Relaxed structures from a DFT study of Al on Zn's site next to interstitial O in InGaZnO4 (P2/m); Ga and Zn ordered in rows

They can include metastable forms, forms that only their symmetry keeps from distorting, and reference structures, such as a clean host or a free molecule. Many lattices were held, and may come from another functional. Learned potentials proposed many of the starting structures, and made any amorphous part.

A supercell with the defect (1 Al, 24 Ga, 24 In, 97 O and 23 Zn atoms, net moment 1 μB), relaxed in HSE06:
169
Lattice="-6.6269 -7.6318 8.5523 -6.6422 7.5823 -8.6074 -3.3892 -9.5682 -8.6349" pbc="T T T"
O -9.869 -1.903 -15.004
O -13.365 -5.801 -12.858
O -9.99 -5.764 -12.758
O -6.72 -5.765 -12.831
O -11.628 -2.896 -12.768
O -8.352 -2.92 -12.787
O -10.002 -0.074 -12.779
O -8.304 2.79 -12.662
In -11.676 -4.824 -11.785
In -8.37 -4.827 -11.694
In -10.02 -1.98 -11.668
In -6.686 -1.972 -11.651
In -8.333 0.877 -11.657
O -11.686 -6.729 -10.755
O -6.722 -3.897 -10.666
O -8.367 -1.044 -10.662
O -8.391 -6.721 -10.603
O -10.034 -3.884 -10.586
Zn -11.655 -6.691 -8.777
Ga -13.287 -9.551 -8.677
Ga -6.843 -9.418 -8.675
Ga -14.948 -6.753 -8.67
Zn -5.008 -6.803 -8.657
Ga -8.443 -6.659 -8.659
Zn -6.675 -3.899 -8.68
Zn -8.342 -1.059 -8.676
Zn -9.994 1.801 -8.677
Ga -10.049 -3.858 -8.637
Ga -5.009 -1.059 -8.584
Ga -6.645 1.703 -8.613
Ga -8.237 4.473 -8.618
O -13.326 -7.682 -8.439
O -6.861 -7.571 -8.41
O -8.441 -4.807 -8.437
O -10.08 -1.993 -8.437
O -6.647 3.511 -8.352
O -7.181 5.938 -8.424
O -9.992 -7.632 -8.331
O -11.634 -4.785 -8.317
O -4.965 -4.824 -8.292
O -6.623 -1.957 -8.29
O -8.282 0.874 -8.287
O -5.086 -9.534 -8.234
O -13.354 -9.62 -6.491
O -15.028 -6.773 -6.509
O -10.05 -3.878 -6.451
O -6.822 -9.587 -6.351
O -9.969 -9.537 -6.378
O -8.428 -6.711 -6.421
O -4.926 -6.718 -6.393
O -3.395 -3.89 -6.43
O -5.04 -1.062 -6.42
O -11.692 -1.04 -6.445
O -6.696 1.772 -6.376
O -8.387 4.696 -6.45
O -4.928 4.83 -6.385
O -11.6 -6.675 -6.322
O -6.613 -3.854 -6.341
O -13.247 -3.828 -6.315
O -8.27 -1.005 -6.329
O -9.92 1.872 -6.343
Zn -5.032 -10.466 -6.197
Ga -4.994 -4.823 -6.15
Ga -14.942 -10.516 -6.143
Zn -11.663 -10.54 -6.084
Ga -8.375 -10.525 -6.139
Zn -13.304 -7.679 -6.104
Ga -10 -7.656 -6.145
Zn -6.714 -7.649 -6.091
Ga -3.324 -7.649 -6.074
Ga -11.638 -4.801 -6.14
Ga -6.649 -1.969 -6.133
Ga -8.304 0.884 -6.138
Zn -4.978 0.887 -6.051
Zn -6.655 3.755 -6.112
Zn -8.353 -4.794 -6.039
Zn -9.997 -1.958 -6.029
Zn -3.326 -1.953 -6.023
O -8.397 -10.555 -4.205
O -10.004 -7.693 -4.203
O -11.642 -4.811 -4.191
O -5.01 -4.822 -4.205
O -6.658 -1.96 -4.193
O -13.292 -1.939 -4.166
O -8.318 0.895 -4.206
O -10.003 -13.389 -4.109
O -11.644 -10.539 -4.101
O -13.295 -7.697 -4.117
O -6.655 -7.618 -4.097
O -8.319 -4.782 -4.058
O -11.625 0.899 -4.057
O -4.947 0.925 -4.069
O -9.968 -1.943 -4.048
O -3.298 -1.923 -4.039
In -6.684 -9.565 -3.17
In -11.675 -12.456 -3.109
In -8.354 -12.433 -3.099
In -10.005 -9.591 -3.074
In -11.645 -6.741 -3.116
In -8.337 -6.713 -3.086
In -5.024 -6.705 -3.05
In -13.292 -3.883 -3.095
In -6.664 -3.855 -3.065
In -3.35 -3.856 -3.072
In -8.3 -0.997 -3.077
In -4.991 -0.991 -3.073
In -9.947 1.872 -3.111
In -6.64 1.876 -3.126
In -3.323 1.897 -3.079
In -9.989 -3.855 -3.036
In -11.616 -0.995 -3.018
In -1.663 -0.973 -2.995
O -11.712 -14.374 -2.106
O -6.689 -11.469 -2.137
O -8.342 -8.639 -2.103
O -10.014 -5.788 -2.075
O -3.37 -5.77 -2.056
O -5.019 -2.908 -2.065
O -6.655 -0.03 -2.082
O -8.313 -14.32 -2.004
O -10.009 -11.505 -1.971
O -11.654 -8.651 -1.973
O -5.036 -8.618 -1.969
O -13.294 -5.831 -1.994
O -11.675 -2.917 -2.044
O -9.909 -0.001 -1.979
O -6.671 -5.751 -1.948
O -8.31 -2.892 -1.944
O -1.707 -2.929 -1.934
O -3.339 -0.014 -1.943
Zn -6.678 -11.45 -0.155
Zn -8.322 -8.614 -0.118
Zn -9.979 -5.745 -0.094
Zn -4.981 -2.87 -0.079
Zn -11.712 -2.812 -0.052
Al -13.204 -0.02 -0.1
Zn -6.642 -0.003 -0.093
Ga -10.001 -11.516 -0.035
Ga -5.047 -8.614 -0.024
Ga -6.681 -5.752 -0.007
Ga -8.326 -2.894 -0.007
O -9.84 -15.355 0.114
O -8.371 -12.461 0.154
O -10.021 -9.635 0.159
O -11.653 -6.822 0.185
O -5.077 -6.74 0.182
O -6.709 -3.87 0.187
O -8.337 -1.005 0.176
O -11.54 -0.763 0.152
O -6.631 -9.539 0.296
O -8.275 -6.682 0.29
O -9.945 -3.796 0.282
O -3.278 -3.832 0.293
O -4.924 -0.915 0.286
O -8.34 -2.902 2.135
O -6.692 -5.769 2.152
O -9.896 -5.713 2.248
O -4.936 -2.834 2.23
O -8.252 -8.572 2.263
Ga -9.95 -3.819 2.409
Zn -8.307 -12.42 2.513
Ga -6.643 -9.536 2.482
Ga -8.288 -6.693 2.462
Zn -6.643 -3.832 2.539
Ga -3.323 -3.814 2.455
Zn -4.996 -6.693 2.562
O -8.278 -6.71 4.414
In -6.628 -5.721 5.555
O -6.644 -7.611 6.64
